Relaxed surfaces of FeMgRh2 (Fm-3m)

Miller indices refer to the conventional cell with roughly a = 6.1 Å. A slab's termination, or an adsorbate's site, needn't be the most stable one. Unless it was free, the lattice is the bulk crystal's, which may come from another functional.

A (110) slab (5 Fe, 5 Mg and 10 Rh atoms, net moment 23.3 μB), relaxed in r2SCAN:
20
Lattice="4.2802 0 0 0 6.0531 0 0 0 22.9004" pbc="T T F"
Mg 0 3.027 6.913
Fe 0 0 7.321
Rh 2.14 1.472 7.256
Rh 2.14 4.581 7.256
Rh 0 1.546 9.287
Fe 2.14 3.027 9.27
Rh 0 4.507 9.287
Mg 2.14 0 9.37
Fe 0 0 11.45
Rh 2.14 1.533 11.45
Mg 0 3.027 11.45
Rh 2.14 4.52 11.45
Mg 2.14 0 13.53
Rh 0 1.546 13.613
Fe 2.14 3.027 13.63
Rh 0 4.507 13.613
Fe 0 0 15.579
Rh 2.14 1.472 15.644
Rh 2.14 4.581 15.644
Mg 0 3.027 15.988

A (331) slab (16 Fe, 16 Mg and 32 Rh atoms, net moment 75.2 μB), relaxed in r2SCAN:
64
Lattice="4.2802 0 0 0 18.6569 0 0 0 25.4494" pbc="T T F"
Mg 0 3.036 7.156
Rh 2.14 1.47 7.649
Rh 0 10.784 7.661
Fe 0 0.061 8.024
Fe 2.14 9.356 8.063
Mg 2.14 6.309 8.262
Rh 0 7.922 8.318
Mg 0 15.647 8.296
Rh 2.14 17.257 8.275
Rh 2.14 14.191 8.936
Rh 0 4.922 8.98
Fe 2.14 3.458 9.268
Fe 0 12.747 9.312
Rh 0 2.007 9.605
Rh 2.14 11.333 9.56
Mg 2.14 0.501 10.019
Mg 0 9.837 10.03
Rh 2.14 8.307 10.301
Rh 0 17.629 10.263
Fe 0 6.879 10.629
Fe 2.14 16.171 10.571
Rh 2.14 5.436 10.949
Rh 0 14.745 10.928
Mg 2.14 13.267 11.341
Mg 0 3.951 11.372
Rh 2.14 2.477 11.681
Rh 0 11.8 11.7
Fe 0 0.96 12.039
Fe 2.14 10.295 12.042
Rh 0 8.83 12.411
Rh 2.14 18.137 12.376
Mg 2.14 7.37 12.744
Mg 0 16.688 12.705
Rh 2.14 15.228 13.039
Rh 0 5.92 13.074
Fe 2.14 4.441 13.41
Fe 0 13.762 13.408
Rh 2.14 12.258 13.75
Rh 0 2.924 13.769
Mg 2.14 1.45 14.077
Mg 0 10.79 14.109
Rh 2.14 9.312 14.521
Rh 0 18.622 14.5
Fe 2.14 17.178 14.82
Fe 0 7.887 14.878
Rh 0 15.75 15.148
Rh 2.14 6.428 15.186
Mg 0 4.9 15.43
Mg 2.14 14.221 15.419
Rh 2.14 3.394 15.845
Rh 0 12.724 15.89
Fe 2.14 11.311 16.137
Fe 0 1.943 16.181
Rh 2.14 0.479 16.469
Rh 0 9.867 16.513
Rh 2.14 16.136 17.132
Rh 0 6.801 17.175
Mg 2.14 8.411 17.154
Mg 0 17.748 17.187
Fe 2.14 5.339 17.425
Fe 0 14.702 17.386
Rh 0 3.931 17.801
Rh 2.14 13.274 17.789
Mg 2.14 2.365 18.294

A (111) slab (3 Fe, 3 Mg and 6 Rh atoms, net moment 14.5 μB), relaxed in r2SCAN with the first 4 atoms held:
12
Lattice="4.2802 0 0 -2.1401 3.7067 0 0 0 23.9506" pbc="T T F"
Mg 2.14 1.236 10.665
Rh 0 0 11.538
Fe 0 2.471 12.412
Rh 2.14 1.236 13.286
Mg 0 2.471 7.103
Rh 2.14 1.236 8.13
Fe 0 0 8.911
Rh 0 2.471 9.754
Mg 0 0 14.147
Rh 0 2.471 15.094
Fe 2.14 1.236 15.819
Rh 0 0 16.684

A (210) slab (16 Fe, 16 Mg and 32 Rh atoms, net moment 75.1 μB), relaxed in r2SCAN:
64
Lattice="6.0531 0 0 0 13.5351 0 0 0 25.1681" pbc="T T F"
Rh 1.537 2.081 7.373
Rh 4.516 2.081 7.373
Mg 3.027 13.474 7.633
Mg 0 6.756 7.758
Fe 0 0.127 7.985
Fe 3.027 6.551 8.062
Rh 1.501 4.694 8.528
Rh 4.552 4.694 8.528
Rh 1.447 11.58 8.603
Rh 4.607 11.58 8.603
Mg 3.027 9.466 8.918
Mg 0 2.691 9.306
Fe 3.027 2.69 9.258
Fe 0 9.536 9.299
Rh 1.506 7.475 9.808
Rh 4.547 7.475 9.808
Rh 1.546 0.65 9.886
Rh 4.507 0.65 9.886
Fe 0 5.414 10.505
Fe 3.027 12.157 10.539
Mg 3.027 5.406 10.561
Mg 0 12.182 10.638
Rh 1.548 10.118 11.195
Rh 4.505 10.118 11.195
Rh 1.523 3.386 11.264
Rh 4.53 3.386 11.264
Fe 0 1.336 11.9
Mg 3.027 1.341 11.921
Mg 0 8.122 11.904
Fe 3.027 8.126 11.901
Rh 1.5 6.097 12.558
Rh 4.553 6.097 12.558
Rh 1.527 12.852 12.611
Rh 4.526 12.852 12.611
Mg 0 4.073 13.247
Fe 3.027 4.079 13.268
Fe 0 10.823 13.267
Mg 3.027 10.827 13.264
Rh 1.504 2.028 13.904
Rh 4.55 2.028 13.904
Rh 1.478 8.831 13.973
Rh 4.575 8.831 13.973
Mg 3.027 6.767 14.53
Mg 0 0.008 14.607
Fe 0 6.792 14.63
Fe 3.027 0 14.663
Rh 1.48 4.764 15.282
Rh 4.573 4.764 15.282
Rh 1.52 11.475 15.36
Rh 4.533 11.475 15.36
Fe 0 2.724 15.91
Mg 3.027 2.723 15.862
Fe 3.027 9.413 15.87
Mg 0 9.483 16.251
Rh 1.525 0.72 16.64
Rh 4.528 0.72 16.64
Rh 1.58 7.369 16.565
Rh 4.473 7.369 16.565
Fe 0 12.399 17.106
Fe 3.027 5.287 17.183
Mg 3.027 12.193 17.41
Mg 0 5.475 17.536
Rh 1.49 3.333 17.795
Rh 4.564 3.333 17.795
